Relaxed structures from a DFT study of the reaction SiMe3Cl → SiMe3* + Cl* (dissociative adsorption) on bare α-Al2O3(0001)

They can include metastable forms and reference structures, such as a clean host or a free molecule. Learned potentials proposed many of the starting structures, and made any amorphous part.

A slab (Al56C3ClH9O84Si), relaxed in r2SCAN+rVV10 with the first 35 atoms held:
154
Lattice="12.5758 0 0 -6.2879 10.891 0 0 0 25" pbc="T T F"
Al 0.001 0 6
Al 8.085 1.556 6
Al 3.594 3.112 6
Al -0.897 4.668 6
Al 7.187 6.224 6
Al 2.696 7.78 6
Al -1.796 9.335 6
O 11.002 0.59 6.137
O 1.299 1.069 6.137
O 3.871 1.453 6.137
O 6.511 2.146 6.137
O 9.383 2.625 6.137
O -0.621 3.009 6.137
O 2.019 3.702 6.137
O 4.892 4.181 6.137
O 7.464 4.565 6.137
O -2.472 5.258 6.137
O 0.401 5.737 6.137
O 2.972 6.121 6.137
O 5.612 6.814 6.137
O -4.091 7.293 6.137
O -1.519 7.677 6.137
O 1.121 8.369 6.137
O 3.994 8.848 6.137
O 6.565 9.233 6.137
O -3.37 9.925 6.137
O -0.498 10.404 6.137
O 2.074 10.789 6.137
Al 5.391 1.038 7.002
Al 0.899 2.594 7.002
Al 8.984 4.149 7.002
Al 4.492 5.705 7.002
Al 0.001 7.261 7.002
Al -4.491 8.817 7.002
Al 3.594 10.373 7.002
Al 2.694 0.519 7.284
Al 10.78 2.073 7.284
Al 6.289 3.631 7.283
Al 1.798 5.187 7.284
Al -2.694 6.742 7.284
Al 5.39 8.3 7.284
Al 0.901 9.853 7.284
O 4.276 0.062 8.283
O 6.786 0.563 8.277
O 9.595 0.935 8.277
O -0.209 1.622 8.276
O 2.305 2.118 8.284
O 5.101 2.49 8.283
O 7.868 3.171 8.284
O 10.385 3.673 8.282
O 0.612 4.048 8.283
O 3.378 4.729 8.28
O 5.895 5.227 8.282
O 8.695 5.6 8.282
O -1.113 6.286 8.284
O 1.402 6.786 8.283
O 4.206 7.152 8.277
O 6.972 7.84 8.281
O -3.089 8.339 8.282
O -0.29 8.715 8.285
O 2.478 9.397 8.278
O 4.996 9.895 8.278
O -4.779 10.27 8.28
Al -0.003 0.004 9.174
Al 8.087 1.547 9.173
Al 3.594 3.117 9.179
Al -0.897 4.666 9.179
Al 7.186 6.223 9.177
Al 2.702 7.782 9.176
Al -1.801 9.335 9.179
Al 5.39 1.038 9.568
Al 0.899 2.593 9.583
Al 8.983 4.144 9.579
Al 4.492 5.708 9.582
Al 0.004 7.263 9.578
Al -4.495 8.818 9.581
Al 3.597 10.372 9.607
O 8.359 0.113 10.454
O 11.191 0.487 10.456
O 1.118 0.98 10.48
O 3.893 1.654 10.492
O 6.669 2.025 10.491
O 9.197 2.531 10.481
O -0.607 3.215 10.482
O 2.194 3.588 10.481
O 4.706 4.091 10.478
O 7.478 4.768 10.482
O -2.303 5.14 10.482
O 0.215 5.65 10.484
O 2.986 6.325 10.481
O 5.785 6.699 10.481
O 8.3 7.2 10.478
O -1.503 7.884 10.483
O 1.292 8.258 10.482
O 3.807 8.737 10.457
O 6.577 9.439 10.475
O -3.199 9.808 10.477
O -0.682 10.324 10.492
Al 2.685 0.515 11.48
Al 10.776 2.051 11.482
Al 6.289 3.632 11.478
Al 1.802 5.194 11.478
Al -2.697 6.741 11.477
Al 5.377 8.314 11.476
Al 0.925 9.858 11.474
Al 8.105 1.536 11.752
Al 3.59 3.119 11.764
Al -0.899 4.659 11.76
Al 7.182 6.23 11.759
Al 2.706 7.803 11.761
Al -1.796 9.334 11.761
Al 6.268 10.887 11.754
O 6.97 0.447 12.631
Al 5.385 1.04 12.614
O 9.61 1.108 12.613
O -0.402 1.52 12.63
O 2.473 2.005 12.624
O 5.114 2.706 12.622
O 7.69 3.068 12.618
O -2.018 3.549 12.625
O 0.624 4.255 12.624
O 3.193 4.641 12.627
O 6.069 5.116 12.625
O 8.703 5.81 12.622
O -1.301 6.187 12.62
O 1.585 6.681 12.622
O 4.216 7.37 12.631
O 6.782 7.752 12.624
O -2.918 8.227 12.624
O -0.269 8.921 12.619
O 2.317 9.33 12.613
O 5.144 9.789 12.598
O -4.779 10.477 12.621
O -2.204 10.854 12.622
Al 0.896 2.592 12.74
Al 8.983 4.148 12.714
Al 4.493 5.71 12.74
Al 0.002 7.256 12.706
Al -4.494 8.819 12.744
Al 3.605 10.369 13.056
H 0.584 9.761 14.637
H 7.847 1.888 14.704
Cl 3.798 10.298 15.406
C 0.655 9.758 15.728
C 7.981 1.807 15.784
H 8.836 2.421 16.076
H 0.886 8.743 16.062
H -0.324 10.034 16.133
Si 8.223 0.056 16.312
H 7.088 2.217 16.266
C 2.328 10.785 18.119
H 9.443 0.544 18.41
H 2.586 9.758 18.382
H 7.741 0.181 18.708

A slab (Al56C3ClH9O84Si), relaxed in r2SCAN+rVV10 with the first 35 atoms held:
154
Lattice="12.5758 0 0 -6.2879 10.891 0 0 0 25" pbc="T T F"
Al 0.001 0 6
Al 8.085 1.556 6
Al 3.594 3.112 6
Al -0.897 4.668 6
Al 7.187 6.224 6
Al 2.696 7.78 6
Al -1.796 9.335 6
O 11.002 0.59 6.137
O 1.299 1.069 6.137
O 3.871 1.453 6.137
O 6.511 2.146 6.137
O 9.383 2.625 6.137
O -0.621 3.009 6.137
O 2.019 3.702 6.137
O 4.892 4.181 6.137
O 7.464 4.565 6.137
O -2.472 5.258 6.137
O 0.401 5.737 6.137
O 2.972 6.121 6.137
O 5.612 6.814 6.137
O -4.091 7.293 6.137
O -1.519 7.677 6.137
O 1.121 8.369 6.137
O 3.994 8.848 6.137
O 6.565 9.233 6.137
O -3.37 9.925 6.137
O -0.498 10.404 6.137
O 2.074 10.789 6.137
Al 5.391 1.038 7.002
Al 0.899 2.594 7.002
Al 8.984 4.149 7.002
Al 4.492 5.705 7.002
Al 0.001 7.261 7.002
Al -4.491 8.817 7.002
Al 3.594 10.373 7.002
Al 2.696 0.519 7.283
Al 10.779 2.077 7.284
Al 6.291 3.631 7.284
Al 1.797 5.187 7.284
Al -2.695 6.741 7.284
Al 5.391 8.297 7.283
Al 0.899 9.854 7.283
O 4.279 0.063 8.282
O 6.796 0.561 8.284
O 9.595 0.928 8.277
O -0.215 1.615 8.284
O 2.301 2.117 8.283
O 5.102 2.489 8.283
O 7.868 3.174 8.277
O 10.387 3.671 8.278
O 0.61 4.045 8.283
O 3.376 4.729 8.284
O 5.888 5.231 8.276
O 8.696 5.603 8.278
O -1.109 6.289 8.277
O 1.403 6.784 8.281
O 4.202 7.16 8.284
O 6.971 7.841 8.281
O -3.088 8.342 8.281
O -0.286 8.715 8.282
O 2.481 9.396 8.283
O 4.996 9.895 8.283
O -4.778 10.269 8.282
Al 8.092 1.562 9.173
Al 3.595 3.113 9.179
Al -0.903 4.672 9.176
Al 7.186 6.219 9.174
Al 2.692 7.778 9.179
Al -1.795 9.335 9.178
Al -6.285 10.888 9.178
Al 5.395 1.04 9.579
Al 0.896 2.595 9.578
Al 8.983 4.152 9.607
Al 4.493 5.705 9.582
Al -0.001 7.259 9.581
Al -4.489 8.813 9.58
Al 3.594 10.372 9.57
O 8.386 0.096 10.491
O 11.165 0.471 10.49
O 1.112 0.979 10.482
O 3.888 1.659 10.482
O 6.685 2.032 10.481
O 9.199 2.514 10.454
O -0.609 3.214 10.481
O 2.187 3.585 10.484
O 4.707 4.09 10.483
O 7.458 4.78 10.455
O -2.283 5.152 10.457
O 0.217 5.647 10.482
O 2.984 6.329 10.481
O 5.78 6.701 10.48
O 8.301 7.2 10.476
O -1.505 7.883 10.482
O 1.292 8.254 10.479
O 3.809 8.766 10.49
O 6.581 9.44 10.478
O -3.197 9.811 10.479
O -0.68 10.316 10.483
Al 2.698 0.517 11.477
Al 10.764 2.095 11.472
Al 6.312 3.638 11.482
Al 1.789 5.186 11.478
Al -2.701 6.723 11.477
Al 5.399 8.29 11.479
Al 0.899 9.855 11.479
Al 0.002 0.001 11.759
Al 8.094 1.582 11.752
Al 3.603 3.115 11.76
Al -0.923 4.665 11.761
Al 7.201 6.208 11.754
Al 2.692 7.774 11.763
Al -1.798 9.328 11.759
O 6.975 0.459 12.62
O 9.605 1.145 12.633
O -0.403 1.531 12.616
O 2.48 2.003 12.621
O 5.123 2.701 12.625
O 7.712 3.1 12.612
O -2.05 3.565 12.612
O 0.609 4.255 12.623
O 3.191 4.637 12.624
O 6.073 5.115 12.629
O 8.714 5.784 12.598
O -1.303 6.189 12.63
O 1.573 6.669 12.627
O 4.215 7.363 12.624
O 6.792 7.737 12.62
O -2.916 8.22 12.623
O -0.277 8.922 12.625
O 2.289 9.299 12.623
O 5.177 9.779 12.622
Al 3.595 10.367 12.629
O -4.766 10.475 12.623
O -2.195 10.856 12.622
Al 5.392 1.038 12.715
Al 0.904 2.597 12.708
Al 4.495 5.703 12.736
Al -0.004 7.26 12.735
Al -4.491 8.812 12.739
Al 8.981 4.161 13.053
H 11.069 1.884 14.615
H 7.969 1.208 14.713
Cl 8.934 4.362 15.408
C 11.061 1.984 15.703
C 8.023 1.305 15.799
H -0.777 2.736 15.992
H 11.365 1.025 16.135
H 8.2 0.308 16.215
H 7.057 1.658 16.166
Si 9.384 2.441 16.311
C 9.339 2.862 18.119
H 8.358 3.229 18.423
H 10.084 3.618 18.37
H 9.559 1.967 18.706

A slab (Al56C3ClH9O84Si), relaxed in r2SCAN+rVV10 with the first 35 atoms held:
154
Lattice="12.5758 0 0 -6.2879 10.891 0 0 0 25" pbc="T T F"
Al 0.001 0 6
Al 8.085 1.556 6
Al 3.594 3.112 6
Al -0.897 4.668 6
Al 7.187 6.224 6
Al 2.696 7.78 6
Al -1.796 9.335 6
O 11.002 0.59 6.137
O 1.299 1.069 6.137
O 3.871 1.453 6.137
O 6.511 2.146 6.137
O 9.383 2.625 6.137
O -0.621 3.009 6.137
O 2.019 3.702 6.137
O 4.892 4.181 6.137
O 7.464 4.565 6.137
O -2.472 5.258 6.137
O 0.401 5.737 6.137
O 2.972 6.121 6.137
O 5.612 6.814 6.137
O -4.091 7.293 6.137
O -1.519 7.677 6.137
O 1.121 8.369 6.137
O 3.994 8.848 6.137
O 6.565 9.233 6.137
O -3.37 9.925 6.137
O -0.498 10.404 6.137
O 2.074 10.788 6.137
Al 5.39 1.038 7.002
Al 0.899 2.594 7.002
Al 8.984 4.149 7.002
Al 4.492 5.705 7.002
Al 0.001 7.261 7.002
Al -4.49 8.817 7.002
Al 3.594 10.373 7.002
Al 2.696 0.519 7.284
Al 10.779 2.077 7.284
Al 6.291 3.632 7.284
Al 1.797 5.187 7.284
Al -2.695 6.741 7.284
Al 5.391 8.297 7.284
Al 0.899 9.854 7.283
O 4.278 0.063 8.283
O 6.795 0.561 8.284
O 9.595 0.928 8.277
O -0.215 1.616 8.284
O 2.301 2.117 8.284
O 5.102 2.489 8.283
O 7.868 3.174 8.278
O 10.387 3.671 8.279
O 0.61 4.045 8.283
O 3.376 4.729 8.284
O 5.888 5.231 8.277
O 8.696 5.603 8.278
O -1.109 6.289 8.277
O 1.403 6.784 8.281
O 4.202 7.16 8.284
O 6.971 7.841 8.281
O -3.088 8.342 8.281
O -0.286 8.715 8.283
O 2.481 9.396 8.283
O 4.996 9.895 8.283
O -4.778 10.27 8.282
Al 8.092 1.561 9.172
Al 3.595 3.113 9.179
Al -0.903 4.672 9.176
Al 7.186 6.219 9.174
Al 2.692 7.778 9.179
Al -1.796 9.335 9.178
Al -6.285 10.889 9.178
Al 5.395 1.04 9.579
Al 0.895 2.595 9.579
Al 8.982 4.152 9.607
Al 4.492 5.705 9.583
Al -0.001 7.259 9.582
Al -4.49 8.813 9.581
Al 3.594 10.372 9.572
O 8.385 0.097 10.489
O 11.166 0.472 10.489
O 1.112 0.979 10.483
O 3.888 1.659 10.483
O 6.685 2.032 10.481
O 9.198 2.514 10.455
O -0.609 3.213 10.482
O 2.187 3.585 10.485
O 4.706 4.09 10.483
O 7.458 4.78 10.456
O -2.283 5.151 10.457
O 0.217 5.647 10.482
O 2.983 6.328 10.481
O 5.78 6.7 10.481
O 8.3 7.2 10.475
O -1.506 7.883 10.482
O 1.293 8.254 10.479
O 3.809 8.764 10.489
O 6.58 9.44 10.478
O -3.198 9.811 10.479
O -0.681 10.316 10.483
Al 2.698 0.517 11.477
Al 10.764 2.094 11.472
Al 6.311 3.638 11.483
Al 1.789 5.186 11.478
Al -2.701 6.723 11.477
Al 5.398 8.29 11.479
Al 0.899 9.855 11.477
Al 0.001 0.001 11.76
Al 8.093 1.582 11.751
Al 3.602 3.115 11.76
Al -0.923 4.665 11.761
Al 7.201 6.208 11.754
Al 2.692 7.774 11.763
Al -1.798 9.328 11.759
O 6.974 0.458 12.619
O 9.604 1.144 12.634
O -0.404 1.53 12.619
O 2.479 2.003 12.621
O 5.123 2.701 12.625
O 7.712 3.1 12.612
O -2.051 3.564 12.612
O 0.609 4.255 12.623
O 3.191 4.637 12.624
O 6.072 5.115 12.63
O 8.714 5.785 12.598
O -1.303 6.189 12.631
O 1.573 6.669 12.627
O 4.215 7.363 12.624
O 6.791 7.737 12.62
O -2.917 8.22 12.623
O -0.276 8.921 12.625
O 2.289 9.299 12.624
O 5.176 9.779 12.623
Al 3.594 10.367 12.648
O -4.767 10.474 12.623
O -2.195 10.855 12.622
Al 5.391 1.038 12.713
Al 0.902 2.597 12.708
Al 4.495 5.704 12.737
Al -0.004 7.259 12.739
Al -4.491 8.812 12.742
Al 8.981 4.161 13.052
H 11.017 1.854 14.634
H 7.917 1.187 14.702
Cl 8.951 4.371 15.404
C 10.983 1.915 15.724
C 7.915 1.354 15.781
H 11.228 0.928 16.129
H 6.957 1.798 16.061
H -0.827 2.617 16.06
H 7.994 0.38 16.274
Si 9.315 2.434 16.309
C 9.26 2.854 18.117
H 8.29 3.26 18.406
H 10.031 3.58 18.382
H 9.434 1.95 18.707

A slab (Al56C3ClH9O84Si), relaxed in r2SCAN+rVV10 with the first 35 atoms held:
154
Lattice="12.5758 0 0 -6.2879 10.891 0 0 0 25" pbc="T T F"
Al 0.001 0 6
Al 8.085 1.556 6
Al 3.594 3.112 6
Al -0.897 4.668 6
Al 7.187 6.224 6
Al 2.696 7.78 6
Al -1.796 9.335 6
O 11.002 0.59 6.137
O 1.299 1.069 6.137
O 3.871 1.453 6.137
O 6.511 2.146 6.137
O 9.383 2.625 6.137
O -0.621 3.009 6.137
O 2.019 3.702 6.137
O 4.892 4.181 6.137
O 7.464 4.565 6.137
O -2.472 5.258 6.137
O 0.401 5.737 6.137
O 2.972 6.121 6.137
O 5.612 6.814 6.137
O -4.091 7.293 6.137
O -1.519 7.677 6.137
O 1.121 8.369 6.137
O 3.994 8.848 6.137
O 6.565 9.233 6.137
O -3.37 9.925 6.137
O -0.498 10.404 6.137
O 2.074 10.789 6.137
Al 5.391 1.038 7.002
Al 0.899 2.594 7.002
Al 8.984 4.149 7.002
Al 4.492 5.705 7.002
Al 0.001 7.261 7.002
Al -4.491 8.817 7.002
Al 3.594 10.373 7.002
Al 2.702 0.519 7.281
Al 10.782 2.083 7.282
Al 6.288 3.635 7.288
Al 1.795 5.185 7.285
Al -2.696 6.741 7.287
Al 5.393 8.289 7.282
Al 0.892 9.853 7.283
O 4.288 0.063 8.281
O 6.816 0.553 8.306
O 9.582 0.929 8.286
O -0.23 1.597 8.299
O 2.296 2.112 8.283
O 5.108 2.485 8.285
O 7.872 3.177 8.283
O 10.381 3.66 8.282
O 0.605 4.036 8.278
O 3.375 4.732 8.283
O 5.881 5.237 8.271
O 8.694 5.602 8.272
O -1.11 6.287 8.273
O 1.398 6.779 8.274
O 4.192 7.177 8.294
O 6.967 7.846 8.271
O -3.087 8.343 8.277
O -0.286 8.714 8.276
O 2.482 9.4 8.288
O 4.997 9.913 8.287
O -4.763 10.268 8.268
Al 8.084 1.593 9.186
Al 3.596 3.113 9.18
Al -0.906 4.672 9.177
Al 7.184 6.223 9.171
Al 2.664 7.764 9.191
Al -1.791 9.332 9.178
Al -6.237 10.868 9.169
Al 3.591 10.378 9.479
Al 5.393 1.031 9.6
Al 0.895 2.595 9.589
Al 8.98 4.16 9.632
Al 4.491 5.707 9.597
Al -0.015 7.25 9.593
Al -4.48 8.806 9.588
O 7.44 4.777 10.436
O -2.277 5.154 10.44
O 6.576 9.453 10.448
O 1.079 0.962 10.475
O 3.875 1.656 10.479
O 6.709 2.018 10.479
O 9.199 2.484 10.492
O -0.62 3.213 10.464
O 2.187 3.586 10.476
O 4.705 4.081 10.479
O 0.212 5.633 10.476
O 2.974 6.344 10.48
O 5.78 6.713 10.471
O 8.294 7.2 10.452
O -1.518 7.885 10.475
O 1.284 8.243 10.464
O 3.807 8.836 10.526
O -3.195 9.821 10.473
O -0.673 10.3 10.483
O 8.479 0.067 10.611
O 11.035 0.454 10.599
Al 2.692 0.512 11.48
Al 10.791 2.159 11.466
Al 6.321 3.645 11.499
Al 1.769 5.172 11.48
Al -2.715 6.721 11.472
Al 5.419 8.275 11.504
Al 0.873 9.822 11.524
Al 7.203 6.201 11.749
Al 8.06 1.608 11.807
Al 3.595 3.111 11.756
Al -0.953 4.667 11.773
Al 2.664 7.743 11.799
Al -1.809 9.327 11.758
Al 6.292 10.874 11.784
Al 3.586 10.304 12.029
O 8.716 5.779 12.533
O 6.941 0.456 12.61
O -0.417 1.536 12.593
O 2.456 2.002 12.617
O 5.117 2.695 12.624
O 7.735 3.133 12.616
O 10.47 3.562 12.592
O 0.587 4.239 12.622
O 3.181 4.631 12.623
O 6.062 5.117 12.62
O -1.316 6.189 12.628
O 1.542 6.647 12.643
O 4.209 7.338 12.613
O 6.8 7.733 12.621
O -2.923 8.224 12.619
O -0.299 8.904 12.647
O 2.288 9.292 12.574
O 5.147 9.767 12.561
O -4.767 10.46 12.636
O -2.201 10.858 12.627
Al 5.374 1.04 12.829
O 9.565 1.016 12.847
Al 0.885 2.592 12.819
Al 4.489 5.687 12.811
Al -0.026 7.247 12.827
Al -4.49 8.8 12.832
Al 8.967 4.226 13.25
Si 9.631 0.904 14.609
H 7.453 2.175 14.847
H -1.386 2.876 14.823
H 2.882 9.358 14.909
H 4.624 9.651 14.873
H 7.33 0.434 15.233
H -0.624 1.31 15.232
C 3.666 10.056 15.194
C 7.954 1.328 15.309
C 11.042 1.911 15.3
Cl 8.945 4.51 15.374
H 3.673 10.142 16.287
H 8.087 1.567 16.368
H 10.831 2.094 16.357

A slab (Al56C3ClH9O84Si), relaxed in r2SCAN+rVV10 with the first 35 atoms held:
154
Lattice="12.5758 0 0 -6.2879 10.891 0 0 0 25" pbc="T T F"
Al 0.001 0 6
Al 8.085 1.556 6
Al 3.594 3.112 6
Al -0.897 4.668 6
Al 7.187 6.224 6
Al 2.696 7.78 6
Al -1.796 9.335 6
O 11.002 0.59 6.137
O 1.299 1.069 6.137
O 3.871 1.453 6.137
O 6.511 2.146 6.137
O 9.383 2.625 6.137
O -0.621 3.009 6.137
O 2.019 3.702 6.137
O 4.892 4.181 6.137
O 7.464 4.565 6.137
O -2.472 5.258 6.137
O 0.401 5.737 6.137
O 2.972 6.121 6.137
O 5.612 6.814 6.137
O -4.091 7.293 6.137
O -1.519 7.677 6.137
O 1.121 8.369 6.137
O 3.994 8.848 6.137
O 6.565 9.233 6.137
O -3.37 9.925 6.137
O -0.498 10.404 6.137
O 2.074 10.789 6.137
Al 5.391 1.038 7.002
Al 0.899 2.594 7.002
Al 8.984 4.149 7.002
Al 4.492 5.705 7.002
Al 0.001 7.261 7.002
Al -4.491 8.817 7.002
Al 3.594 10.373 7.002
Al 2.695 0.52 7.284
Al 10.785 2.07 7.28
Al 6.282 3.632 7.284
Al 1.8 5.185 7.284
Al -2.693 6.747 7.282
Al 5.39 8.3 7.286
Al 0.897 9.85 7.286
O 4.276 0.058 8.279
O 6.791 0.55 8.284
O 9.584 0.944 8.295
O -0.219 1.618 8.269
O 2.307 2.116 8.276
O 5.107 2.487 8.278
O 7.877 3.168 8.289
O 10.38 3.677 8.282
O 0.621 4.052 8.262
O 3.394 4.734 8.273
O 5.913 5.225 8.296
O 8.687 5.598 8.284
O -1.124 6.278 8.29
O 1.399 6.785 8.284
O 4.209 7.155 8.281
O 6.967 7.845 8.278
O -3.093 8.335 8.279
O -0.293 8.706 8.282
O 2.475 9.405 8.291
O 4.988 9.905 8.286
O -4.779 10.264 8.271
Al 0.008 0.007 9.167
Al 8.065 1.541 9.173
Al 3.602 3.117 9.181
Al -0.87 4.666 9.175
Al 7.187 6.249 9.189
Al 2.698 7.775 9.177
Al -1.806 9.33 9.179
Al 8.987 4.147 9.508
Al 5.372 1.027 9.59
Al 0.935 2.594 9.601
Al 4.489 5.697 9.592
Al -0.007 7.262 9.594
Al -4.501 8.828 9.59
Al 3.593 10.37 9.61
O 1.093 0.953 10.438
O -0.593 3.25 10.399
O 2.222 3.609 10.436
O 8.394 0.128 10.532
O 11.142 0.511 10.491
O 3.878 1.654 10.476
O 6.682 2.027 10.459
O 9.212 2.542 10.546
O 4.719 4.083 10.481
O 7.54 4.717 10.546
O -2.362 5.112 10.522
O 0.196 5.644 10.482
O 2.98 6.324 10.483
O 5.795 6.686 10.485
O 8.283 7.204 10.471
O -1.524 7.876 10.483
O 1.289 8.262 10.483
O 3.801 8.74 10.467
O 6.552 9.447 10.466
O -3.209 9.814 10.479
O -0.691 10.296 10.473
Al 10.915 2.146 11.367
Al 2.651 0.542 11.485
Al 6.25 3.615 11.51
Al 1.779 5.144 11.499
Al -2.708 6.755 11.507
Al 5.379 8.316 11.463
Al 0.885 9.84 11.486
Al 8.022 1.54 11.749
Al 2.685 7.769 11.75
Al -0.017 0.038 11.758
Al 3.537 3.098 11.768
Al -0.864 4.647 11.801
Al 7.176 6.247 11.799
Al -1.814 9.339 11.757
Al 8.962 4.163 12.189
O 10.523 3.516 12.532
O 6.897 0.437 12.59
O -0.42 1.562 12.588
O 2.397 2.008 12.564
O 5.081 2.69 12.635
O 7.69 3.067 12.606
O 0.633 4.174 12.596
O 3.188 4.635 12.626
O 6.049 5.12 12.626
O 8.703 5.807 12.603
O -1.3 6.18 12.628
O 1.565 6.662 12.623
O 4.207 7.376 12.633
O 6.769 7.775 12.633
O -2.931 8.236 12.633
O -0.291 8.908 12.63
O 2.289 9.296 12.638
O 5.144 9.803 12.592
O -4.802 10.481 12.624
O -2.236 10.847 12.632
Al 5.329 1.033 12.804
Al 4.474 5.709 12.772
Al -0.008 7.249 12.788
Al -4.501 8.835 12.794
O 9.414 1.082 12.993
Al 3.604 10.261 13.079
Al 0.89 2.563 13.245
Si 9.26 1.407 14.665
H 6.897 1.992 14.949
H -1.58 3.145 15.04
H 7.106 0.219 15.096
H 9.35 3.807 15.089
H 3.7 9.723 15.09
H 5.062 10.889 15.143
C 7.537 1.193 15.331
C 3.984 10.779 15.288
Cl 0.935 2.433 15.393
C 9.975 2.951 15.353
H 7.582 1.303 16.419
H 9.957 2.854 16.444
H 3.796 10.818 16.365

A slab (Al56C3ClH9O84Si), relaxed in r2SCAN+rVV10 with the first 35 atoms held:
154
Lattice="12.5758 0 0 -6.2879 10.891 0 0 0 25" pbc="T T F"
Al 0.001 0 6
Al 8.085 1.556 6
Al 3.594 3.112 6
Al -0.897 4.668 6
Al 7.187 6.224 6
Al 2.696 7.78 6
Al -1.796 9.335 6
O 11.002 0.59 6.137
O 1.299 1.069 6.137
O 3.871 1.453 6.137
O 6.511 2.146 6.137
O 9.383 2.625 6.137
O -0.621 3.009 6.137
O 2.019 3.702 6.137
O 4.892 4.181 6.137
O 7.464 4.565 6.137
O -2.472 5.258 6.137
O 0.401 5.737 6.137
O 2.972 6.121 6.137
O 5.612 6.814 6.137
O -4.091 7.293 6.137
O -1.519 7.677 6.137
O 1.121 8.369 6.137
O 3.994 8.848 6.137
O 6.565 9.233 6.137
O -3.37 9.925 6.137
O -0.498 10.404 6.137
O 2.074 10.789 6.137
Al 5.391 1.038 7.002
Al 0.899 2.594 7.002
Al 8.984 4.149 7.002
Al 4.492 5.705 7.002
Al 0.001 7.261 7.002
Al -4.491 8.817 7.002
Al 3.594 10.373 7.002
Al 2.695 0.52 7.284
Al 10.785 2.071 7.28
Al 6.283 3.632 7.284
Al 1.8 5.185 7.284
Al -2.693 6.747 7.283
Al 5.39 8.3 7.286
Al 0.897 9.85 7.286
O 4.276 0.058 8.279
O 6.791 0.55 8.284
O 9.584 0.944 8.295
O -0.219 1.618 8.269
O 2.307 2.116 8.276
O 5.107 2.487 8.278
O 7.877 3.168 8.289
O 10.379 3.677 8.282
O 0.621 4.052 8.262
O 3.394 4.733 8.273
O 5.913 5.225 8.296
O 8.687 5.598 8.284
O -1.124 6.278 8.289
O 1.399 6.785 8.284
O 4.209 7.155 8.281
O 6.967 7.845 8.278
O -3.093 8.336 8.279
O -0.293 8.707 8.282
O 2.475 9.405 8.291
O 4.988 9.905 8.286
O -4.779 10.264 8.271
Al 0.008 0.007 9.167
Al 8.065 1.541 9.173
Al 3.602 3.116 9.181
Al -0.871 4.666 9.175
Al 7.187 6.249 9.188
Al 2.698 7.775 9.177
Al -1.806 9.33 9.179
Al 8.987 4.147 9.51
Al 5.372 1.027 9.589
Al 0.935 2.594 9.601
Al 4.489 5.697 9.592
Al -0.006 7.262 9.594
Al -4.501 8.828 9.59
Al 3.593 10.37 9.61
O 1.093 0.954 10.438
O -0.593 3.25 10.399
O 2.222 3.609 10.436
O 8.394 0.128 10.533
O 11.142 0.51 10.491
O 3.878 1.654 10.476
O 6.682 2.027 10.459
O 9.212 2.54 10.546
O 4.719 4.083 10.481
O 7.539 4.718 10.545
O -2.36 5.113 10.52
O 0.197 5.644 10.481
O 2.98 6.324 10.483
O 5.795 6.687 10.485
O 8.283 7.204 10.471
O -1.524 7.876 10.483
O 1.289 8.262 10.482
O 3.801 8.74 10.467
O 6.552 9.447 10.466
O -3.209 9.814 10.479
O -0.691 10.296 10.473
Al 10.914 2.145 11.367
Al 2.651 0.542 11.485
Al 6.25 3.615 11.509
Al 1.779 5.144 11.499
Al -2.708 6.755 11.506
Al 5.379 8.316 11.462
Al 0.885 9.839 11.486
Al 8.023 1.539 11.749
Al 2.684 7.769 11.75
Al -0.017 0.038 11.758
Al 3.537 3.099 11.768
Al -0.864 4.647 11.8
Al 7.176 6.247 11.798
Al -1.813 9.338 11.757
Al 8.962 4.162 12.2
O 10.523 3.516 12.533
O 6.897 0.437 12.59
O -0.42 1.561 12.587
O 2.397 2.008 12.564
O 5.08 2.691 12.634
O 7.689 3.066 12.607
O 0.633 4.174 12.596
O 3.188 4.635 12.626
O 6.049 5.12 12.626
O 8.703 5.808 12.603
O -1.3 6.18 12.628
O 1.565 6.662 12.623
O 4.207 7.376 12.634
O 6.769 7.774 12.632
O -2.931 8.235 12.633
O -0.291 8.908 12.63
O 2.289 9.295 12.638
O 5.145 9.803 12.591
O -4.802 10.481 12.623
O -2.236 10.847 12.632
Al 5.329 1.033 12.799
Al 4.475 5.709 12.773
Al -0.008 7.249 12.79
Al -4.501 8.834 12.792
O 9.414 1.081 12.993
Al 3.605 10.26 13.077
Al 0.889 2.563 13.245
Si 9.256 1.399 14.666
H 6.888 1.973 14.955
H -1.592 3.146 15.038
H 11.35 -0.001 15.149
H 7.109 0.2 15.088
H 9.335 3.8 15.099
H 3.707 9.718 15.088
C 7.534 1.174 15.33
C 3.984 10.775 15.29
Cl 0.931 2.437 15.393
C 9.966 2.946 15.356
H 7.579 1.276 16.419
H 9.956 2.845 16.447
H 3.791 10.812 16.366
